Relaxed structures: P-3m1 MgAl2C2(0001) on Fd-3m Si(111)

4 cells of MgAl2C2(0001) on 3 of Si(111), with [2-1-10] along [1-21]; the film is strained by −1.2% and −1.2% in the plane and +0.6% along its normal. The learned potential PET-MAD placed the film on the substrate, for up to three pairs of terminations. DFT then relaxed up to 6 Å on each side of the interface, with the rest of the substrate held and the rest of the film rigid, and the same atoms of each slab alone.

The interface (32 Al, 32 C, 3 H, 16 Mg and 48 Si atoms), relaxed in r2SCAN+rVV10:
131
Lattice="0 6.6516 0 -5.7604 -3.3258 0 0 0 61.44" pbc="T T F"
H -3.829 0.006 6.632
H -5.749 3.332 6.632
H -1.909 3.332 6.632
Si -3.832 0.004 8.126
Si -5.752 3.33 8.126
Si -1.911 3.33 8.126
Si -5.753 1.111 8.882
Si -1.913 1.111 8.882
Si -3.833 4.437 8.882
Si -5.751 1.112 11.231
Si -1.911 1.112 11.231
Si -3.831 4.438 11.231
Si -5.751 -1.106 12.01
Si -3.831 2.22 12.01
Si -1.911 5.546 12.01
Si -1.92 -1.109 14.357
Si -3.84 2.217 14.357
Si 0 2.217 14.357
Si -3.84 0 15.141
Si 0 0 15.141
Si -1.92 3.326 15.141
Si -3.84 0 17.493
Si 0 0 17.493
Si -1.92 3.326 17.493
Si -3.84 -2.217 18.277
Si -1.92 1.109 18.277
Si 0 4.434 18.277
Si -3.84 -2.217 20.628
Si -1.92 1.109 20.628
Si 0 4.434 20.628
Si -1.92 -1.109 21.412
Si -3.84 2.217 21.412
Si 0 2.217 21.412
Si -1.92 -1.109 23.764
Si -3.84 2.217 23.764
Si 0 2.217 23.764
Si -3.84 0 24.548
Si 0 0 24.548
Si -1.92 3.326 24.548
Si -3.837 -0.007 26.904
Si -0.011 -0.001 26.904
Si -1.919 3.334 26.904
Si -5.748 1.104 27.682
Si -1.926 1.124 27.683
Si -3.854 4.424 27.682
Si -5.735 1.113 30.039
Si -1.947 1.129 30.04
Si -3.848 4.404 30.039
Si -1.922 -1.109 30.733
Si -0.002 2.213 30.854
Si -3.847 2.217 30.986
C -3.851 2.217 32.898
Al -4.882 -2.642 33.177
Al -1.93 -1.109 33.203
Al -4.888 0.428 33.178
Al -1.784 2.212 33.18
C -3.837 -1.109 33.932
C -0.977 0.542 33.933
C -0.978 3.89 33.932
Mg -0.011 2.216 35.344
Mg -2.82 0.424 35.352
Mg -2.816 4.007 35.352
Mg -0.159 5.545 35.352
C -4.81 0.559 36.925
C -1.939 2.217 36.926
C -4.81 3.874 36.926
C -1.933 -1.109 36.954
Al -3.864 -1.11 37.395
Al -0.968 0.563 37.395
Al -3.853 2.216 37.368
Al -0.967 3.87 37.395
Al -4.813 -2.772 39.141
Al -1.933 -1.109 39.141
Al -4.813 0.554 39.141
Al -1.933 2.217 39.141
C -3.854 -1.11 39.612
C -0.974 0.553 39.612
C -3.854 2.216 39.612
C -0.974 3.879 39.612
Mg -2.894 0.554 41.17
Mg -0.014 2.217 41.17
Mg -2.894 3.879 41.17
Mg -0.014 5.542 41.17
C -4.814 -2.77 42.727
C -1.934 -1.107 42.727
C -4.814 0.555 42.727
C -1.934 2.218 42.727
Al -3.854 -1.108 43.199
Al -0.974 0.555 43.199
Al -3.854 2.218 43.199
Al -0.974 3.881 43.199
Al -4.813 -2.772 44.938
Al -1.933 -1.109 44.938
Al -4.813 0.554 44.938
Al -1.933 2.217 44.938
C -3.854 -1.11 45.409
C -0.974 0.553 45.409
C -3.854 2.216 45.409
C -0.974 3.879 45.409
Mg -2.894 0.554 46.967
Mg -0.014 2.217 46.967
Mg -2.894 3.879 46.967
Mg -0.014 5.542 46.967
C -4.814 -2.77 48.524
C -1.934 -1.107 48.524
C -4.814 0.555 48.524
C -1.934 2.218 48.524
Al -3.854 -1.108 48.996
Al -0.974 0.555 48.996
Al -3.854 2.218 48.996
Al -0.974 3.881 48.996
Al -4.814 -2.771 50.74
Al -1.934 -1.108 50.74
Al -4.814 0.555 50.74
Al -1.934 2.218 50.74
C -3.854 -1.108 51.206
C -0.974 0.555 51.206
C -3.854 2.218 51.206
C -0.974 3.881 51.206
Mg -2.893 0.559 52.767
Mg -0.013 2.222 52.767
Mg -2.893 3.885 52.767
Mg -0.013 5.548 52.767
C -4.814 -2.766 54.346
C -1.934 -1.103 54.346
C -4.814 0.56 54.346
C -1.934 2.223 54.346
Al -3.854 -1.103 54.793
Al -0.974 0.56 54.793
Al -3.854 2.223 54.793
Al -0.974 3.886 54.793

The strained slab of P-3m1 MgAl2C2(0001) alone (32 Al, 32 C and 16 Mg atoms), relaxed in r2SCAN+rVV10:
80
Lattice="0 6.6516 0 -5.7604 -3.3258 0 0 0 34.56" pbc="T T F"
Al -4.817 -2.772 6.562
Al -1.937 -1.11 6.562
Al -4.817 0.553 6.562
Al -1.937 2.216 6.562
C -3.857 -1.109 7.001
C -0.977 0.553 7.001
C -3.857 2.216 7.001
C -0.977 3.879 7.001
Mg -2.897 0.554 8.574
Mg -0.016 2.217 8.574
Mg -2.897 3.88 8.574
Mg -0.016 5.543 8.574
C -4.816 -2.772 10.138
C -1.936 -1.109 10.138
C -4.816 0.554 10.138
C -1.936 2.217 10.138
Al -3.856 -1.109 10.607
Al -0.976 0.554 10.607
Al -3.856 2.217 10.607
Al -0.976 3.88 10.607
Al -4.815 -2.771 12.353
Al -1.935 -1.108 12.353
Al -4.815 0.554 12.353
Al -1.935 2.217 12.353
C -3.856 -1.109 12.824
C -0.976 0.554 12.824
C -3.856 2.217 12.824
C -0.976 3.88 12.824
Mg -2.896 0.555 14.381
Mg -0.016 2.217 14.381
Mg -2.896 3.88 14.381
Mg -0.016 5.543 14.381
C -4.816 -2.77 15.939
C -1.936 -1.107 15.939
C -4.816 0.556 15.939
C -1.936 2.219 15.939
Al -3.856 -1.107 16.41
Al -0.976 0.556 16.41
Al -3.856 2.219 16.41
Al -0.976 3.881 16.41
Al -4.815 -2.771 18.15
Al -1.935 -1.108 18.15
Al -4.815 0.554 18.15
Al -1.935 2.217 18.15
C -3.856 -1.109 18.621
C -0.976 0.554 18.621
C -3.856 2.217 18.621
C -0.976 3.88 18.621
Mg -2.896 0.555 20.178
Mg -0.016 2.217 20.178
Mg -2.896 3.88 20.178
Mg -0.016 5.543 20.178
C -4.816 -2.77 21.736
C -1.936 -1.107 21.736
C -4.816 0.556 21.736
C -1.936 2.219 21.736
Al -3.856 -1.107 22.207
Al -0.976 0.556 22.207
Al -3.856 2.219 22.207
Al -0.976 3.881 22.207
Al -4.816 -2.77 23.951
Al -1.936 -1.107 23.951
Al -4.816 0.556 23.951
Al -1.936 2.219 23.951
C -3.856 -1.107 24.417
C -0.975 0.555 24.417
C -3.856 2.218 24.417
C -0.975 3.881 24.417
Mg -2.895 0.56 25.978
Mg -0.015 2.223 25.978
Mg -2.895 3.886 25.978
Mg -0.015 5.548 25.978
C -4.816 -2.765 27.558
C -1.936 -1.102 27.558
C -4.816 0.561 27.558
C -1.936 2.224 27.558
Al -3.856 -1.102 28.005
Al -0.975 0.561 28.005
Al -3.856 2.224 28.005
Al -0.975 3.887 28.005
